Relaxed structures from a DFT study of the etch step (*O)2SiF2 + HCl(g) → (*O)SiClF2 + *OH (HCl breaking the Si-O back bond) on α-quartz SiO2(0001) with 9.7 F per nm²

They can include metastable forms, forms that only their symmetry keeps from distorting, and reference structures, such as a clean host or a free molecule. Many lattices were held, and may come from another functional. Learned potentials proposed many of the starting structures, and made any amorphous part.

A slab (1 Cl, 14 F, 15 H, 70 O and 35 Si atoms), relaxed in r2SCAN+rVV10 with the first 56 atoms held:
135
Lattice="12.8783 0 0 -6.4392 11.153 0 0 0 25" pbc="T T F"
O 4.898 0.035 6
H 0.004 0.703 6.009
O 0.299 1.628 6
H 8.283 2.296 6.009
O 8.578 3.221 6
H 3.683 3.89 6.009
O 3.978 4.815 6
H -0.916 5.483 6.009
O -0.621 6.408 6
H 7.363 7.076 6.009
O 7.658 8.001 6
H 2.764 8.669 6.009
O 3.058 9.595 6
H -1.836 10.263 6.009
H 6.634 0.006 6.192
H 2.035 1.599 6.192
H 10.314 3.192 6.192
H 5.714 4.786 6.192
H 1.115 6.379 6.192
H -3.484 7.972 6.192
H 4.794 9.565 6.192
O 7.541 0.274 6.441
O 2.942 1.867 6.441
O -1.658 3.46 6.441
O 6.621 5.053 6.441
O 2.022 6.647 6.441
O -2.578 8.24 6.441
O 5.701 9.833 6.441
Si 4.106 0.968 7.098
Si -0.493 2.562 7.098
Si 7.786 4.155 7.098
Si 3.187 5.748 7.098
Si -1.413 7.341 7.098
Si 6.866 8.935 7.098
Si 2.267 10.528 7.098
O 9.677 0.513 7.697
O 5.077 2.107 7.697
O 0.478 3.7 7.697
O 8.757 5.293 7.697
O 4.157 6.887 7.697
O -0.442 8.48 7.697
O -5.042 10.073 7.697
O -0.869 1.538 8.291
O 7.41 3.131 8.291
O 2.81 4.724 8.291
O -1.789 6.317 8.291
O 6.49 7.911 8.291
O 1.891 9.504 8.291
O -2.709 11.097 8.291
Si 10.744 0.739 8.89
Si 6.144 2.333 8.89
Si 1.545 3.926 8.89
Si -3.054 5.519 8.89
Si 5.225 7.113 8.89
Si 0.625 8.706 8.89
Si -3.974 10.299 8.89
O 6.633 0.92 9.494
O 2.042 2.514 9.488
O 10.325 4.106 9.483
O 5.725 5.701 9.489
O 1.12 7.293 9.489
O -3.476 8.887 9.491
O 4.805 10.478 9.481
O 10.047 1.573 10.088
O 5.445 3.169 10.085
O 0.845 4.762 10.087
O 9.13 6.352 10.089
O 4.52 7.946 10.083
O -0.075 9.541 10.088
O -4.671 11.136 10.086
Si 1.717 1.479 10.687
Si 9.997 3.072 10.683
Si 5.395 4.665 10.685
Si 0.794 6.258 10.687
Si -3.808 7.849 10.686
Si 4.472 9.443 10.677
Si -0.133 11.036 10.692
O 4.845 0.143 11.322
O 0.249 1.743 11.3
O 8.528 3.34 11.289
O 3.926 4.931 11.294
O -0.671 6.527 11.308
O 7.595 8.103 11.284
O 3.002 9.715 11.281
O 7.399 0.078 11.87
O 2.806 1.68 11.865
O -1.795 3.267 11.864
O 6.48 4.853 11.868
O 1.886 6.455 11.864
O -2.725 8.042 11.874
O 5.555 9.634 11.86
Si 4.104 0.968 12.503
Si -0.486 2.562 12.487
Si 7.792 4.147 12.483
Si 3.195 5.748 12.484
Si -1.415 7.338 12.493
Si 6.87 8.931 12.472
Si 2.276 10.528 12.475
O -5.02 10.063 13.049
O 9.69 0.505 13.086
O 5.083 2.098 13.112
O 0.49 3.696 13.092
O 8.766 5.281 13.094
O 4.173 6.88 13.088
O -0.439 8.471 13.11
O -0.868 1.553 13.686
O 7.422 3.124 13.673
O 2.815 4.738 13.682
O -1.793 6.33 13.694
O 6.495 7.931 13.681
O 1.905 9.506 13.669
O -2.736 11.124 13.704
Si 10.808 0.652 14.238
Si 1.611 3.844 14.241
Si -2.996 5.428 14.246
Si 5.295 7.029 14.236
Si 0.716 8.594 14.221
Si 6.209 2.253 14.252
Si -3.961 10.25 14.252
F 2.178 2.434 14.645
F 10.455 4.015 14.64
F 5.869 5.618 14.633
F 1.279 7.179 14.61
F 4.936 10.391 14.634
F 6.771 0.836 14.661
F -3.402 8.852 14.712
F 10.169 1.276 15.521
F 5.608 2.921 15.528
F 0.979 4.48 15.522
F 9.252 6.055 15.531
F 4.661 7.654 15.521
F 0.129 9.21 15.542
F -4.702 10.911 15.458
H -0.926 10.629 16.649
Cl 4.476 0.104 17.064

A slab (1 Cl, 14 F, 15 H, 70 O and 35 Si atoms), relaxed in r2SCAN+rVV10 with the first 56 atoms held:
135
Lattice="12.8783 0 0 -6.4392 11.153 0 0 0 25" pbc="T T F"
O 4.898 0.035 6
H 0.004 0.703 6.009
O 0.299 1.628 6
H 8.283 2.296 6.009
O 8.578 3.221 6
H 3.683 3.89 6.009
O 3.978 4.815 6
H -0.916 5.483 6.009
O -0.621 6.408 6
H 7.363 7.076 6.009
O 7.658 8.001 6
H 2.764 8.669 6.009
O 3.058 9.595 6
H -1.836 10.263 6.009
H 6.634 0.006 6.192
H 2.035 1.599 6.192
H 10.314 3.192 6.192
H 5.714 4.786 6.192
H 1.115 6.379 6.192
H -3.484 7.972 6.192
H 4.794 9.565 6.192
O 7.541 0.274 6.441
O 2.942 1.867 6.441
O -1.658 3.46 6.441
O 6.621 5.053 6.441
O 2.022 6.647 6.441
O -2.578 8.24 6.441
O 5.701 9.833 6.441
Si 4.106 0.968 7.098
Si -0.493 2.562 7.098
Si 7.786 4.155 7.098
Si 3.187 5.748 7.098
Si -1.413 7.341 7.098
Si 6.866 8.935 7.098
Si 2.267 10.528 7.098
O 9.677 0.513 7.697
O 5.077 2.107 7.697
O 0.478 3.7 7.697
O 8.757 5.293 7.697
O 4.157 6.887 7.697
O -0.442 8.48 7.697
O -5.042 10.073 7.697
O -0.869 1.538 8.291
O 7.41 3.131 8.291
O 2.81 4.724 8.291
O -1.789 6.317 8.291
O 6.49 7.911 8.291
O 1.891 9.504 8.291
O -2.709 11.097 8.291
Si 10.744 0.739 8.89
Si 6.144 2.333 8.89
Si 1.545 3.926 8.89
Si -3.054 5.519 8.89
Si 5.225 7.113 8.89
Si 0.625 8.706 8.89
Si -3.974 10.299 8.89
O 6.627 0.917 9.496
O 2.035 2.512 9.496
O 10.323 4.106 9.488
O 5.718 5.694 9.479
O 1.121 7.298 9.498
O -3.462 8.894 9.49
O 4.806 10.476 9.464
O 10.048 1.573 10.089
O 5.449 3.163 10.093
O 0.855 4.764 10.089
O 9.13 6.359 10.085
O 4.547 7.955 10.097
O -0.087 9.535 10.083
O -4.694 11.13 10.073
Si 1.668 1.466 10.672
Si 9.996 3.071 10.687
Si 5.399 4.666 10.683
Si 0.809 6.258 10.698
Si -3.793 7.857 10.69
Si 4.514 9.459 10.688
Si -0.134 11.026 10.685
O 4.828 0.13 11.305
O 0.207 1.735 11.28
O 8.525 3.335 11.292
O 3.935 4.92 11.304
O -0.648 6.511 11.335
O 7.622 8.128 11.298
O 3.046 9.737 11.307
O 5.624 9.703 11.833
O 7.381 0.057 11.872
O 2.747 1.638 11.875
O -1.804 3.268 11.874
O 6.489 4.859 11.861
O 1.909 6.456 11.866
O -2.688 8.041 11.854
Si 4.07 0.965 12.447
Si -0.506 2.54 12.494
Si 7.791 4.146 12.483
Si 3.212 5.746 12.496
Si -1.403 7.333 12.508
Si 6.944 9.018 12.479
Si 2.276 10.533 12.483
O -4.894 10.112 13.037
O 9.628 0.558 13.101
O 5.013 2.069 13.131
O 0.498 3.652 13.097
O 8.766 5.256 13.123
O 4.197 6.871 13.097
O -0.435 8.47 13.13
O 11.993 1.514 13.677
O 7.381 3.103 13.65
O 2.819 4.72 13.679
O -1.8 6.33 13.706
O 6.489 8.025 13.673
O 1.907 9.504 13.669
O -2.751 11.066 13.712
Si 10.766 0.653 14.243
Si 1.625 3.811 14.237
Si 5.333 7.076 14.226
Si 0.723 8.597 14.246
Si 6.162 2.274 14.251
Si -2.978 5.4 14.26
H 4.252 0.013 14.542
Si -4.123 10.135 14.538
F 2.21 2.397 14.625
F 10.5 3.984 14.605
F 5.956 5.678 14.607
F 1.292 7.177 14.615
F -3.701 8.6 14.598
F 4.801 10.356 14.611
F 6.651 0.84 14.691
F -5.418 10.589 15.342
F 10.172 1.303 15.534
F 5.542 2.966 15.504
F 1 4.428 15.529
F 4.684 7.657 15.524
F 9.286 5.962 15.58
F 0.135 9.223 15.551
Cl -2.876 10.664 16.285

A slab (1 Cl, 14 F, 15 H, 70 O and 35 Si atoms), relaxed in r2SCAN+rVV10 with the first 56 atoms held:
135
Lattice="12.8783 0 0 -6.4392 11.153 0 0 0 25" pbc="T T F"
O 4.898 0.035 6
H 0.004 0.703 6.009
O 0.299 1.628 6
H 8.283 2.296 6.009
O 8.578 3.221 6
H 3.683 3.89 6.009
O 3.978 4.815 6
H -0.916 5.483 6.009
O -0.621 6.408 6
H 7.363 7.076 6.009
O 7.658 8.001 6
H 2.764 8.669 6.009
O 3.058 9.595 6
H -1.836 10.263 6.009
H 6.634 0.006 6.192
H 2.035 1.599 6.192
H 10.314 3.192 6.192
H 5.714 4.786 6.192
H 1.115 6.379 6.192
H -3.484 7.972 6.192
H 4.794 9.565 6.192
O 7.541 0.274 6.441
O 2.942 1.867 6.441
O -1.658 3.46 6.441
O 6.621 5.053 6.441
O 2.022 6.647 6.441
O -2.578 8.24 6.441
O 5.701 9.833 6.441
Si 4.106 0.968 7.098
Si -0.493 2.562 7.098
Si 7.786 4.155 7.098
Si 3.187 5.748 7.098
Si -1.413 7.341 7.098
Si 6.866 8.935 7.098
Si 2.267 10.528 7.098
O 9.677 0.513 7.697
O 5.077 2.107 7.697
O 0.478 3.7 7.697
O 8.757 5.293 7.697
O 4.157 6.887 7.697
O -0.442 8.48 7.697
O -5.042 10.073 7.697
O -0.869 1.538 8.291
O 7.41 3.131 8.291
O 2.81 4.724 8.291
O -1.789 6.317 8.291
O 6.49 7.911 8.291
O 1.891 9.504 8.291
O -2.709 11.097 8.291
Si 10.744 0.739 8.89
Si 6.144 2.333 8.89
Si 1.545 3.926 8.89
Si -3.054 5.519 8.89
Si 5.225 7.113 8.89
Si 0.625 8.706 8.89
Si -3.974 10.299 8.89
O 6.677 0.925 9.469
O 2.042 2.521 9.509
O 10.307 4.111 9.505
O 5.714 5.698 9.492
O 1.113 7.288 9.482
O -3.435 8.896 9.476
O 4.822 10.496 9.519
O 10.02 1.571 10.072
O 5.432 3.165 10.081
O 0.806 4.755 10.065
O 9.123 6.376 10.079
O 4.545 7.957 10.093
O -0.075 9.541 10.083
O -4.679 11.131 10.085
Si 1.699 1.471 10.694
Si 9.957 3.059 10.684
Si 5.37 4.66 10.685
Si 0.745 6.247 10.662
Si -3.791 7.876 10.677
Si 4.494 9.448 10.709
Si -0.119 11.047 10.66
O 4.845 0.199 11.224
O 0.219 1.733 11.283
O 8.483 3.317 11.285
O 3.896 4.942 11.281
O -0.72 6.535 11.267
O 7.637 8.236 11.268
O 3.015 9.711 11.296
O 7.389 0.059 11.862
O 2.763 1.641 11.897
O -1.848 3.228 11.879
O 6.449 4.842 11.875
O 1.8 6.412 11.866
O -2.74 8.043 11.895
O 5.559 9.616 11.923
Si 4.115 0.963 12.456
Si -0.529 2.524 12.481
Si 7.761 4.131 12.484
Si 3.109 5.704 12.473
Si -1.433 7.319 12.488
Si 6.826 8.815 12.536
Si 2.257 10.504 12.483
O 5.062 2.148 13.035
O 9.653 0.481 13.122
O 0.418 3.673 13.096
O 8.759 5.252 13.08
O 3.987 6.866 13.146
O -0.482 8.466 13.125
O 6.418 7.554 13.446
O -5.189 9.766 13.525
O 2.76 4.657 13.644
O -2.636 11.06 13.633
O 11.992 1.497 13.673
O 7.39 3.13 13.694
O -1.792 6.285 13.672
O 1.876 9.467 13.66
H -2.088 10.268 13.692
Si 6.166 2.229 14.206
Si 1.55 3.801 14.233
Si -2.999 5.391 14.228
Si 5.187 6.895 14.213
Si 0.68 8.586 14.243
Si 10.787 0.624 14.256
F 6.715 0.79 14.551
F 2.111 2.392 14.636
F 10.442 3.981 14.642
F 1.219 7.163 14.636
F 5.61 5.447 14.658
F 4.901 10.362 14.675
F -3.175 8.818 14.885
Si -4.601 9.501 15.015
F 10.179 1.274 15.541
F 5.546 2.796 15.523
F 0.939 4.453 15.517
F 9.249 6.036 15.506
F 4.714 7.666 15.487
F 0.077 9.235 15.532
F 7.404 8.43 15.772
Cl -4.56 11.103 16.193

A slab (1 Cl, 14 F, 15 H, 70 O and 35 Si atoms), relaxed in r2SCAN+rVV10 with the first 56 atoms held:
135
Lattice="12.8783 0 0 -6.4392 11.153 0 0 0 25" pbc="T T F"
O 4.898 0.035 6
H 0.004 0.703 6.009
O 0.299 1.628 6
H 8.283 2.296 6.009
O 8.578 3.221 6
H 3.683 3.89 6.009
O 3.978 4.815 6
H -0.916 5.483 6.009
O -0.621 6.408 6
H 7.363 7.076 6.009
O 7.658 8.001 6
H 2.764 8.669 6.009
O 3.058 9.595 6
H -1.836 10.263 6.009
H 6.634 0.006 6.192
H 2.035 1.599 6.192
H 10.314 3.192 6.192
H 5.714 4.786 6.192
H 1.115 6.379 6.192
H -3.484 7.972 6.192
H 4.794 9.565 6.192
O 7.541 0.274 6.441
O 2.942 1.867 6.441
O -1.658 3.46 6.441
O 6.621 5.053 6.441
O 2.022 6.647 6.441
O -2.578 8.24 6.441
O 5.701 9.833 6.441
Si 4.106 0.968 7.098
Si -0.493 2.562 7.098
Si 7.786 4.155 7.098
Si 3.187 5.748 7.098
Si -1.413 7.341 7.098
Si 6.866 8.935 7.098
Si 2.267 10.528 7.098
O 9.677 0.513 7.697
O 5.077 2.107 7.697
O 0.478 3.7 7.697
O 8.757 5.293 7.697
O 4.157 6.887 7.697
O -0.442 8.48 7.697
O -5.042 10.073 7.697
O -0.869 1.538 8.291
O 7.41 3.131 8.291
O 2.81 4.724 8.291
O -1.789 6.317 8.291
O 6.49 7.911 8.291
O 1.891 9.504 8.291
O -2.709 11.097 8.291
Si 10.744 0.739 8.89
Si 6.144 2.333 8.89
Si 1.545 3.926 8.89
Si -3.054 5.519 8.89
Si 5.225 7.113 8.89
Si 0.625 8.706 8.89
Si -3.974 10.299 8.89
O 6.635 0.92 9.493
O 2.042 2.514 9.487
O 10.324 4.106 9.485
O 5.725 5.702 9.489
O 1.119 7.293 9.488
O -3.475 8.888 9.491
O 4.805 10.479 9.483
O 10.047 1.573 10.089
O 5.445 3.169 10.085
O 0.845 4.762 10.087
O 9.132 6.354 10.089
O 4.52 7.945 10.083
O -0.075 9.541 10.088
O -4.673 11.136 10.085
Si 1.715 1.478 10.686
Si 9.996 3.071 10.684
Si 5.395 4.664 10.684
Si 0.795 6.258 10.687
Si -3.806 7.851 10.687
Si 4.474 9.443 10.678
Si -0.132 11.037 10.691
O 4.845 0.145 11.317
O 0.247 1.744 11.299
O 8.527 3.337 11.292
O 3.927 4.931 11.294
O -0.669 6.526 11.309
O 7.599 8.104 11.288
O 3.005 9.715 11.284
O 7.398 0.077 11.871
O 2.804 1.678 11.864
O -1.795 3.268 11.865
O 6.481 4.854 11.868
O 1.887 6.455 11.863
O -2.721 8.046 11.873
O 5.558 9.635 11.861
Si 4.104 0.968 12.499
Si -0.486 2.563 12.487
Si 7.791 4.146 12.484
Si 3.196 5.749 12.483
Si -1.413 7.34 12.493
Si 6.873 8.932 12.474
Si 2.277 10.53 12.475
O 9.69 0.508 13.087
O 5.083 2.099 13.107
O 0.492 3.696 13.092
O 8.765 5.281 13.092
O 4.174 6.883 13.086
O -0.435 8.471 13.112
O -5.019 10.064 13.054
O -0.867 1.554 13.686
O 7.418 3.127 13.676
O 2.818 4.74 13.683
O -1.795 6.333 13.694
O 6.497 7.93 13.682
O 1.907 9.509 13.671
O -2.731 11.12 13.698
Si 10.811 0.651 14.237
Si 1.613 3.844 14.24
Si -2.997 5.431 14.244
Si 5.294 7.031 14.235
Si 0.723 8.591 14.221
Si 6.205 2.253 14.251
Si -3.955 10.25 14.254
F 2.183 2.434 14.641
F 10.455 4.02 14.641
F 5.865 5.619 14.633
F 1.292 7.174 14.601
F 4.939 10.388 14.626
F 6.768 0.837 14.66
F -3.4 8.851 14.714
F 10.177 1.269 15.525
F 5.599 2.918 15.527
F 0.983 4.477 15.523
F 9.248 6.059 15.528
F 4.658 7.658 15.518
F 0.137 9.197 15.548
F -4.693 10.913 15.462
H -0.913 10.559 16.684
Cl 4.488 0.059 17.055

A slab (1 Cl, 14 F, 15 H, 70 O and 35 Si atoms), relaxed in r2SCAN+rVV10 with the first 56 atoms held:
135
Lattice="12.8783 0 0 -6.4392 11.153 0 0 0 25" pbc="T T F"
O 4.898 0.035 6
H 0.004 0.703 6.009
O 0.299 1.628 6
H 8.283 2.296 6.009
O 8.578 3.221 6
H 3.683 3.89 6.009
O 3.978 4.815 6
H -0.916 5.483 6.009
O -0.621 6.408 6
H 7.363 7.076 6.009
O 7.658 8.001 6
H 2.764 8.669 6.009
O 3.058 9.595 6
H -1.836 10.263 6.009
H 6.634 0.006 6.192
H 2.035 1.599 6.192
H 10.314 3.192 6.192
H 5.714 4.786 6.192
H 1.115 6.379 6.192
H -3.484 7.972 6.192
H 4.794 9.565 6.192
O 7.541 0.274 6.441
O 2.942 1.867 6.441
O -1.658 3.46 6.441
O 6.621 5.053 6.441
O 2.022 6.647 6.441
O -2.578 8.24 6.441
O 5.701 9.833 6.441
Si 4.106 0.968 7.098
Si -0.493 2.562 7.098
Si 7.786 4.155 7.098
Si 3.187 5.748 7.098
Si -1.413 7.341 7.098
Si 6.866 8.935 7.098
Si 2.267 10.528 7.098
O 9.677 0.513 7.697
O 5.077 2.107 7.697
O 0.478 3.7 7.697
O 8.757 5.293 7.697
O 4.157 6.887 7.697
O -0.442 8.48 7.697
O -5.042 10.073 7.697
O -0.869 1.538 8.291
O 7.41 3.131 8.291
O 2.81 4.724 8.291
O -1.789 6.317 8.291
O 6.49 7.911 8.291
O 1.891 9.504 8.291
O -2.709 11.097 8.291
Si 10.744 0.739 8.89
Si 6.144 2.333 8.89
Si 1.545 3.926 8.89
Si -3.054 5.519 8.89
Si 5.225 7.113 8.89
Si 0.625 8.706 8.89
Si -3.974 10.299 8.89
O 6.644 0.92 9.487
O 2.043 2.514 9.488
O 10.319 4.106 9.488
O 5.722 5.7 9.489
O 1.123 7.293 9.486
O -3.481 8.886 9.49
O 4.804 10.481 9.489
O 10.043 1.574 10.087
O 5.448 3.167 10.087
O 0.843 4.76 10.085
O 9.125 6.354 10.087
O 4.528 7.949 10.087
O -0.073 9.541 10.087
O -4.672 11.134 10.087
Si 1.715 1.478 10.685
Si 9.99 3.071 10.686
Si 5.392 4.663 10.686
Si 0.791 6.256 10.683
Si -3.808 7.85 10.688
Si 4.479 9.445 10.687
Si -0.123 11.038 10.685
O 4.849 0.153 11.297
O 0.247 1.744 11.297
O 8.524 3.338 11.302
O 3.919 4.922 11.289
O -0.677 6.524 11.292
O 7.605 8.112 11.306
O 3.011 9.71 11.299
O 7.404 0.078 11.866
O 2.802 1.673 11.865
O -1.798 3.266 11.864
O 6.474 4.858 11.872
O 1.876 6.446 11.866
O -2.718 8.045 11.866
O 5.567 9.645 11.867
Si 4.112 0.968 12.485
Si -0.488 2.564 12.483
Si 7.787 4.156 12.489
Si 3.189 5.741 12.479
Si -1.408 7.339 12.483
Si 6.869 8.93 12.494
Si 2.274 10.524 12.486
O 9.689 0.501 13.099
O 5.088 2.103 13.091
O 0.488 3.698 13.089
O 8.763 5.29 13.095
O 4.169 6.875 13.07
O -0.431 8.471 13.09
O -5.028 10.054 13.109
O -0.866 1.554 13.684
O 7.409 3.148 13.691
O 2.816 4.733 13.683
O -1.783 6.323 13.68
O 6.472 7.923 13.688
O 1.894 9.511 13.683
O -2.703 11.11 13.681
Si 10.811 0.658 14.243
Si 6.207 2.246 14.241
Si 1.608 3.841 14.237
Si -2.985 5.426 14.235
Si 5.258 7.045 14.247
Si 0.69 8.615 14.238
Si -3.897 10.204 14.246
F 6.778 0.832 14.634
F 2.169 2.426 14.639
F 10.459 4.008 14.621
F 1.254 7.202 14.639
F -3.305 8.797 14.63
F 5.806 5.64 14.694
F 4.949 10.403 14.656
F 10.184 1.285 15.531
F 5.576 2.868 15.529
F 0.979 4.472 15.522
F 9.28 6.044 15.534
F 4.556 7.71 15.479
F 0.063 9.25 15.522
F -4.514 10.843 15.534
Cl 7.347 8.003 17.019
H 6.423 8.868 17.212

A slab (1 Cl, 14 F, 15 H, 70 O and 35 Si atoms), relaxed in r2SCAN+rVV10 with the first 56 atoms held:
135
Lattice="12.8783 0 0 -6.4392 11.153 0 0 0 25" pbc="T T F"
O 4.898 0.035 6
H 0.004 0.703 6.009
O 0.299 1.628 6
H 8.283 2.296 6.009
O 8.578 3.221 6
H 3.683 3.89 6.009
O 3.978 4.815 6
H -0.916 5.483 6.009
O -0.621 6.408 6
H 7.363 7.076 6.009
O 7.658 8.001 6
H 2.764 8.669 6.009
O 3.058 9.595 6
H -1.836 10.263 6.009
H 6.634 0.006 6.192
H 2.035 1.599 6.192
H 10.314 3.192 6.192
H 5.714 4.786 6.192
H 1.115 6.379 6.192
H -3.484 7.972 6.192
H 4.794 9.565 6.192
O 7.541 0.274 6.441
O 2.942 1.867 6.441
O -1.658 3.46 6.441
O 6.621 5.053 6.441
O 2.022 6.647 6.441
O -2.578 8.24 6.441
O 5.701 9.833 6.441
Si 4.106 0.968 7.098
Si -0.493 2.562 7.098
Si 7.786 4.155 7.098
Si 3.187 5.748 7.098
Si -1.413 7.341 7.098
Si 6.866 8.935 7.098
Si 2.267 10.528 7.098
O 9.677 0.513 7.697
O 5.077 2.107 7.697
O 0.478 3.7 7.697
O 8.757 5.293 7.697
O 4.157 6.887 7.697
O -0.442 8.48 7.697
O -5.042 10.073 7.697
O -0.869 1.538 8.291
O 7.41 3.131 8.291
O 2.81 4.724 8.291
O -1.789 6.317 8.291
O 6.49 7.911 8.291
O 1.891 9.504 8.291
O -2.709 11.097 8.291
Si 10.744 0.739 8.89
Si 6.144 2.333 8.89
Si 1.545 3.926 8.89
Si -3.054 5.519 8.89
Si 5.225 7.113 8.89
Si 0.625 8.706 8.89
Si -3.974 10.299 8.89
O 6.639 0.92 9.49
O 2.043 2.514 9.488
O 10.324 4.107 9.487
O 5.723 5.7 9.487
O 1.121 7.293 9.488
O -3.477 8.887 9.488
O 4.802 10.479 9.486
O 10.047 1.574 10.088
O 5.446 3.168 10.086
O 0.846 4.761 10.087
O 9.128 6.354 10.087
O 4.522 7.946 10.084
O -0.075 9.54 10.086
O -4.67 11.136 10.087
Si 1.718 1.479 10.687
Si 9.996 3.071 10.685
Si 5.395 4.665 10.685
Si 0.794 6.258 10.687
Si -3.807 7.851 10.686
Si 4.471 9.443 10.681
Si -0.129 11.036 10.687
O 4.844 0.147 11.304
O 0.25 1.743 11.301
O 8.528 3.338 11.296
O 3.928 4.93 11.298
O -0.672 6.525 11.305
O 7.599 8.109 11.29
O 3.002 9.71 11.289
O 7.399 0.077 11.867
O 2.807 1.679 11.866
O -1.794 3.267 11.865
O 6.483 4.859 11.865
O 1.884 6.452 11.864
O -2.721 8.046 11.868
O 5.556 9.634 11.864
Si 4.11 0.965 12.492
Si -0.486 2.56 12.488
Si 7.793 4.153 12.485
Si 3.195 5.748 12.485
Si -1.41 7.344 12.49
Si 6.869 8.932 12.478
Si 2.272 10.525 12.481
O 9.689 0.505 13.086
O 5.092 2.09 13.104
O 0.492 3.691 13.098
O 8.768 5.288 13.089
O 4.17 6.883 13.089
O -0.433 8.477 13.097
O -5.029 10.066 13.069
O -0.868 1.549 13.686
O 7.416 3.141 13.681
O 2.816 4.739 13.686
O -1.79 6.337 13.691
O 6.495 7.926 13.683
O 1.9 9.51 13.678
O -2.724 11.11 13.686
Si 10.806 0.651 14.237
Si 6.218 2.241 14.246
Si 1.614 3.842 14.242
Si -2.994 5.437 14.241
Si 5.292 7.028 14.237
Si 0.7 8.61 14.235
Si -3.935 10.227 14.243
F 6.803 0.833 14.637
F 2.188 2.432 14.648
F 10.457 4.025 14.639
F 5.861 5.615 14.635
F 1.268 7.19 14.615
F 4.935 10.39 14.635
F -3.384 8.819 14.675
F 10.175 1.277 15.523
F 5.598 2.887 15.528
F 0.989 4.467 15.532
F 9.25 6.063 15.526
F 4.66 7.655 15.522
F 0.092 9.226 15.537
F -4.631 10.878 15.486
Cl -1.836 11.149 17.03
H 3.625 0.761 17.339

A slab (1 Cl, 14 F, 15 H, 70 O and 35 Si atoms), relaxed in r2SCAN+rVV10 with the first 56 atoms held:
135
Lattice="12.8783 0 0 -6.4392 11.153 0 0 0 25" pbc="T T F"
O 4.898 0.035 6
H 0.004 0.703 6.009
O 0.299 1.628 6
H 8.283 2.296 6.009
O 8.578 3.221 6
H 3.683 3.89 6.009
O 3.978 4.815 6
H -0.916 5.483 6.009
O -0.621 6.408 6
H 7.363 7.076 6.009
O 7.658 8.001 6
H 2.764 8.669 6.009
O 3.058 9.595 6
H -1.836 10.263 6.009
H 6.634 0.006 6.192
H 2.035 1.599 6.192
H 10.314 3.192 6.192
H 5.714 4.786 6.192
H 1.115 6.379 6.192
H -3.484 7.972 6.192
H 4.794 9.565 6.192
O 7.541 0.274 6.441
O 2.942 1.867 6.441
O -1.658 3.46 6.441
O 6.621 5.053 6.441
O 2.022 6.647 6.441
O -2.578 8.24 6.441
O 5.701 9.833 6.441
Si 4.106 0.968 7.098
Si -0.493 2.562 7.098
Si 7.786 4.155 7.098
Si 3.187 5.748 7.098
Si -1.413 7.341 7.098
Si 6.866 8.935 7.098
Si 2.267 10.528 7.098
O 9.677 0.513 7.697
O 5.077 2.107 7.697
O 0.478 3.7 7.697
O 8.757 5.293 7.697
O 4.157 6.887 7.697
O -0.442 8.48 7.697
O -5.042 10.073 7.697
O -0.869 1.538 8.291
O 7.41 3.131 8.291
O 2.81 4.724 8.291
O -1.789 6.317 8.291
O 6.49 7.911 8.291
O 1.891 9.504 8.291
O -2.709 11.097 8.291
Si 10.744 0.739 8.89
Si 6.144 2.333 8.89
Si 1.545 3.926 8.89
Si -3.054 5.519 8.89
Si 5.225 7.113 8.89
Si 0.625 8.706 8.89
Si -3.974 10.299 8.89
O 6.62 0.918 9.501
O 2.054 2.527 9.517
O 10.331 4.11 9.487
O 5.73 5.704 9.487
O 1.126 7.297 9.49
O -3.464 8.892 9.488
O 4.793 10.473 9.478
O 10.053 1.576 10.09
O 5.45 3.174 10.083
O 0.846 4.766 10.084
O 9.125 6.363 10.084
O 4.484 7.934 10.065
O -0.079 9.54 10.087
O -4.675 11.145 10.074
Si 1.728 1.473 10.706
Si 10.004 3.075 10.685
Si 5.402 4.668 10.684
Si 0.805 6.26 10.688
Si -3.803 7.862 10.689
Si 4.424 9.429 10.657
Si -0.147 11.031 10.696
O 2.945 9.716 11.235
O 4.83 0.123 11.333
O 0.257 1.753 11.308
O 8.536 3.346 11.29
O 3.938 4.93 11.304
O -0.66 6.522 11.308
O 7.606 8.156 11.285
O 7.377 0.085 11.88
O 2.801 1.644 11.908
O -1.791 3.273 11.871
O 6.496 4.877 11.857
O 1.898 6.455 11.865
O -2.715 8.04 11.872
O 5.467 9.587 11.868
Si 4.135 0.98 12.519
Si -0.479 2.572 12.489
Si 7.814 4.184 12.469
Si 3.21 5.756 12.488
Si -1.398 7.353 12.484
Si 6.849 8.984 12.451
Si 2.263 10.528 12.455
O -5.088 10.202 12.924
O 9.702 0.499 13.044
O 5.129 2.157 13.028
O 0.496 3.7 13.109
O 8.798 5.321 13.056
O 4.194 6.887 13.088
O -0.408 8.486 13.078
O -0.865 1.557 13.689
O 7.448 3.19 13.687
O 2.827 4.748 13.691
O -1.767 6.36 13.703
O 6.512 7.989 13.684
O 1.925 9.515 13.666
H -5.355 10.66 13.731
O 3.864 0.038 13.796
Si 10.791 0.666 14.215
Si 6.224 2.301 14.203
Si 1.621 3.858 14.249
Si -2.991 5.476 14.232
Si 5.321 7.068 14.226
Si 0.724 8.612 14.215
F 6.783 0.887 14.622
F 5.914 5.665 14.628
F 1.285 7.197 14.616
F 4.942 10.421 14.644
F 2.189 2.446 14.665
F 10.437 4.064 14.663
F -2.866 8.977 15.058
Si -3.03 10.537 15.177
F 10.128 1.298 15.482
F 5.565 2.936 15.473
F 0.994 4.488 15.536
F 9.227 6.13 15.49
F 4.673 7.681 15.512
F 0.11 9.245 15.509
F -4.565 10.819 15.45
Cl 4.41 0.087 16.754
